Relaxed structures from a DFT study of interstitial F in amorphous In-Ga-Zn oxide (In:Ga:Zn = 4:1:1)

They can include metastable forms and reference structures, such as a clean host or a free molecule. Learned potentials proposed many of the starting structures, and made any amorphous part.

A periodic cell (FGa12In48O102Zn12, charge -1), relaxed in r2SCAN:
175
Lattice="13.1745 0 0 0 13.1745 0 0 0 13.1745" pbc="T T T"
O 7.01 9.446 0.073
In 7.752 0.35 0.171
In 10.245 3.723 0.253
Zn 3.607 8.696 0.342
In 5.659 11.058 0.316
Ga 2.866 0.191 0.502
Ga 10.938 7.156 0.477
O 1.173 12.706 0.485
O 7.74 6.533 0.577
O 12.739 7.212 0.732
O 1.377 3.428 0.802
O 4.852 7.15 0.849
Ga 10.705 10.745 0.837
Ga 6.567 7.91 0.891
O 6.232 1.804 1.109
In 0.532 5.405 1.242
O 12.588 10.334 1.156
O 11.21 12.521 1.185
O 8.976 1.661 1.347
Zn 12.974 2.485 1.338
O 2.093 9.727 1.279
O 4.08 12.23 1.356
O 3.485 1.656 1.453
O 3.829 4.692 1.56
O 6.992 12.268 1.718
O 11.97 4.266 1.768
O 4.776 9.745 1.858
O 9.199 4.33 1.986
O 10.144 7.263 2.13
In 0.421 8.639 2.148
Zn 5.371 0.353 2.186
In 7.559 3.025 2.179
Ga 2.862 3.201 2.208
In 13.155 12.296 2.188
O 9.677 10.206 2.312
O 1.56 6.745 2.402
Ga 3.237 10.854 2.394
In 10.469 0.77 2.462
In 5.09 5.937 2.616
In 8.396 6.283 2.62
O 12.646 1.165 2.699
O 6.769 7.734 2.756
Zn 8.302 11.486 2.967
O 1.88 12.042 3.14
O 6.792 4.911 3.177
Ga 10.316 8.751 3.256
O 1.45 3.258 3.472
In 10.783 4.271 3.525
O 12.091 8.614 3.608
In 5.554 9.236 3.734
O 4.213 7.447 3.802
F 12.047 11.552 3.799
O 4.117 3.287 3.863
O 10.355 2.265 3.985
Ga 2.316 7.133 3.981
O 9.463 12.811 3.998
O 4.916 0.434 4.066
O 7.179 2.437 4.171
O 1.567 8.786 4.167
O 4.007 10.82 4.227
O 6.998 10.755 4.302
In 13.033 2.104 4.55
O 9.374 5.525 4.478
Ga 5.373 2.181 4.608
O 9.208 8.337 4.646
In 2.767 12.921 4.791
O 12.351 4.056 4.904
In 8.865 1.382 5.21
In 2.518 3.788 5.169
O 2.718 5.845 5.189
In 7.682 4.622 5.339
Zn 2.491 9.983 5.317
Zn 12.651 8.652 5.423
In 5.823 12.114 5.473
In 10.953 12.123 5.532
O 12.546 0.42 5.676
O 1.84 1.461 5.705
In 4.683 6.72 5.746
O 6.083 8.416 5.713
In 8 9.551 5.833
O 5.862 5.132 6.135
Zn 9.741 7.011 6.088
O 7.235 0.35 6.218
O 1.68 11.623 6.222
Zn 12.208 5.248 6.343
O 11.787 10.324 6.319
O 5.202 2.404 6.427
O 11.696 7.164 6.423
O 8.426 3.042 6.544
O 9.279 11.072 6.496
O 4.171 12.973 6.489
O 9.936 0.44 6.822
O 0.981 8.666 6.886
O 3.711 9.835 6.899
O 8.456 5.792 7.143
Ga 0.532 0.607 7.154
O 2.685 3.683 7.194
O 6.621 10.858 7.207
O 3.706 7.225 7.439
O 9.065 8.516 7.438
In 3.489 1.797 7.467
O 0.613 5.517 7.539
In 6.849 2.068 7.61
In 0.27 10.59 7.557
In 5.53 9.101 7.713
In 3.202 11.731 7.814
In 8.21 12.389 7.778
O 12.789 2.046 7.976
O 11.321 4.752 8.043
Zn 6.325 5.431 8.014
Ga 2.597 8.632 8.018
In 10.358 10.056 8.116
In 12.928 7.347 8.248
O 2.058 0.443 8.308
In 9.345 4.247 8.257
In 2.656 5.505 8.293
O 12.726 12.465 8.253
In 11.029 0.956 8.489
O 6.478 7.366 8.563
In 13.101 3.915 8.841
O 12.205 9.339 8.868
O 1.991 10.281 8.865
O 6.986 3.705 8.993
O 7.149 0.588 9.083
In 8.533 7.468 9.148
O 9.808 11.941 9.148
O 9.637 2.394 9.181
O 4.602 5.345 9.173
O 1.772 7.383 9.19
O 4.217 1.859 9.462
O 4.425 9.014 9.512
O 4.113 12.16 9.689
O 1.672 4.473 9.894
O 9.259 5.665 9.986
O 9.739 9.097 10.107
Zn 13.048 12.223 10.164
In 5.166 3.684 10.321
In 2.512 0.614 10.406
O 12.407 6.956 10.386
In 5.247 7.206 10.355
In 5.563 0.268 10.533
O 11.693 0.573 10.496
In 3.217 10.424 10.599
In 8.199 2.274 10.657
Zn 11.126 5.499 10.748
O 12.149 3.784 10.771
In 11.835 9.01 10.965
O 1.599 11.932 11.019
O 7.5 7.681 11.063
In 1.375 7.145 11.211
In 10.211 12.312 11.21
O 0.978 1.812 11.265
Ga 12.293 2.05 11.407
O 6.207 2.128 11.391
O 12.015 11.116 11.434
O 5.864 5.454 11.562
O 0.779 9.082 11.624
O 8.985 0.7 11.732
O 3.531 7.364 11.697
In 1.715 3.671 11.81
In 8.019 5.692 11.863
O 3.817 3.632 12.019
In 8.652 9.263 11.964
O 3.747 0.655 12.102
O 6.439 12.395 12.094
O 8.572 3.696 12.164
O 4.023 10.23 12.412
O 1.661 5.646 12.601
O 10.406 5.733 12.612
In 0.783 10.828 12.733
O 9.361 11.14 12.712
In 3.995 5.607 12.801
O 10.587 8.762 12.786
Zn 4.802 2.205 12.993
O 11.644 2.208 13.102

A periodic cell (FGa12In48O102Zn12, charge -1), relaxed in HSE06:
175
Lattice="13.1745 0 0 0 13.1745 0 0 0 13.1745" pbc="T T T"
O 7.026 9.443 0.065
In 7.739 0.341 0.173
In 10.254 3.759 0.234
In 5.666 11.047 0.31
Zn 3.615 8.707 0.365
Ga 2.874 0.185 0.497
Ga 10.938 7.165 0.48
O 1.187 12.686 0.493
O 7.726 6.512 0.56
O 1.373 3.459 0.809
O 4.867 7.15 0.84
O 12.728 7.223 0.767
Ga 6.581 7.909 0.884
Ga 10.717 10.786 0.863
O 6.236 1.796 1.112
In 0.531 5.426 1.229
O 12.591 10.355 1.157
O 11.23 12.546 1.223
Zn 12.958 2.521 1.346
O 2.097 9.722 1.309
O 8.958 1.606 1.362
O 3.474 1.667 1.425
O 4.083 12.225 1.35
O 3.838 4.707 1.563
O 6.997 12.248 1.709
O 11.97 4.299 1.778
O 4.796 9.751 1.855
O 9.198 4.297 1.96
O 10.1 7.29 2.108
Zn 5.387 0.326 2.19
In 7.579 2.984 2.198
Ga 2.869 3.208 2.195
In 0.416 8.649 2.159
In 13.171 12.325 2.197
O 9.687 10.223 2.32
O 1.566 6.754 2.383
Ga 3.238 10.856 2.397
In 10.462 0.771 2.492
In 5.12 5.942 2.6
In 8.395 6.242 2.582
O 12.641 1.195 2.714
O 6.78 7.722 2.745
Zn 8.299 11.49 2.986
O 1.892 12.071 3.144
O 6.798 4.894 3.161
Ga 10.302 8.752 3.253
O 1.488 3.251 3.491
In 10.78 4.246 3.523
O 12.077 8.625 3.598
In 5.56 9.229 3.728
O 4.233 7.432 3.794
F 12.076 11.592 3.817
O 4.141 3.257 3.852
O 10.27 2.276 3.964
Ga 2.332 7.127 3.954
O 9.474 12.808 4.026
O 4.93 0.404 4.074
O 7.174 2.408 4.17
O 1.55 8.753 4.192
O 3.984 10.775 4.213
O 6.985 10.752 4.32
O 9.368 5.512 4.437
In 13.103 2.101 4.558
Ga 5.38 2.151 4.614
O 9.223 8.366 4.672
In 2.772 12.896 4.81
O 12.334 4.013 4.901
In 8.857 1.378 5.228
In 2.585 3.798 5.152
O 2.737 5.844 5.161
In 7.694 4.637 5.34
Zn 2.488 9.96 5.331
Zn 12.64 8.656 5.422
In 5.838 12.115 5.497
In 10.963 12.134 5.552
O 12.537 0.45 5.692
O 1.848 1.433 5.714
In 4.678 6.733 5.748
O 6.072 8.427 5.717
In 8 9.56 5.847
O 5.872 5.158 6.115
Zn 9.746 7.029 6.097
O 7.244 0.342 6.233
O 1.682 11.606 6.234
Zn 12.219 5.232 6.335
O 11.792 10.34 6.331
O 5.199 2.365 6.433
O 11.708 7.154 6.427
O 8.402 3.045 6.538
O 9.282 11.076 6.511
O 4.17 12.939 6.487
O 9.94 0.443 6.841
O 0.983 8.672 6.917
O 3.712 9.827 6.921
O 8.472 5.784 7.111
Ga 0.53 0.601 7.166
O 2.712 3.687 7.165
O 6.63 10.847 7.217
O 3.682 7.204 7.432
In 3.482 1.799 7.473
O 9.055 8.524 7.456
In 6.85 2.071 7.616
O 0.603 5.514 7.559
In 0.271 10.583 7.571
In 5.532 9.104 7.715
In 3.192 11.725 7.818
In 8.216 12.391 7.789
O 12.802 2.034 8.009
O 11.311 4.693 8.006
Zn 6.306 5.43 8.006
Ga 2.608 8.627 8.043
In 10.353 10.059 8.12
In 9.335 4.259 8.249
In 12.939 7.354 8.244
O 2.067 0.443 8.312
In 2.642 5.488 8.297
O 12.739 12.458 8.253
In 11.025 1.004 8.487
O 6.472 7.368 8.572
In 13.087 3.915 8.842
O 12.192 9.34 8.864
O 2.001 10.28 8.885
O 6.955 3.711 8.977
O 7.129 0.582 9.071
O 9.591 2.399 9.163
O 4.582 5.342 9.175
O 1.776 7.368 9.204
In 8.522 7.495 9.167
O 9.785 11.92 9.158
O 4.202 1.862 9.465
O 4.417 9.004 9.505
O 4.124 12.165 9.678
O 1.679 4.403 9.867
O 9.252 5.684 9.964
O 9.73 9.11 10.109
Zn 13.043 12.239 10.163
In 5.157 3.685 10.314
In 5.218 7.19 10.337
In 2.506 0.625 10.408
O 12.405 6.968 10.362
In 5.562 0.276 10.529
O 11.671 0.594 10.488
In 3.248 10.452 10.597
In 8.201 2.271 10.67
O 12.123 3.782 10.744
Zn 11.121 5.517 10.743
In 11.824 9.016 10.955
O 1.603 11.941 11.02
O 7.514 7.684 11.071
In 1.374 7.174 11.216
In 10.203 12.313 11.195
O 0.977 1.821 11.285
O 6.206 2.138 11.371
Ga 12.292 2.063 11.402
O 12.012 11.127 11.421
O 5.856 5.464 11.542
O 8.955 0.678 11.723
O 3.527 7.344 11.695
O 0.739 9.079 11.654
In 1.727 3.677 11.807
In 7.998 5.694 11.842
O 3.821 3.649 12.019
In 8.672 9.261 11.973
O 3.739 0.656 12.091
O 8.598 3.716 12.129
O 6.413 12.409 12.103
O 4.04 10.214 12.401
O 1.63 5.648 12.57
O 10.427 5.74 12.611
In 0.751 10.842 12.719
O 9.401 11.135 12.709
In 3.999 5.612 12.803
O 10.592 8.738 12.752
Zn 4.801 2.2 12.992
O 11.641 2.251 13.092
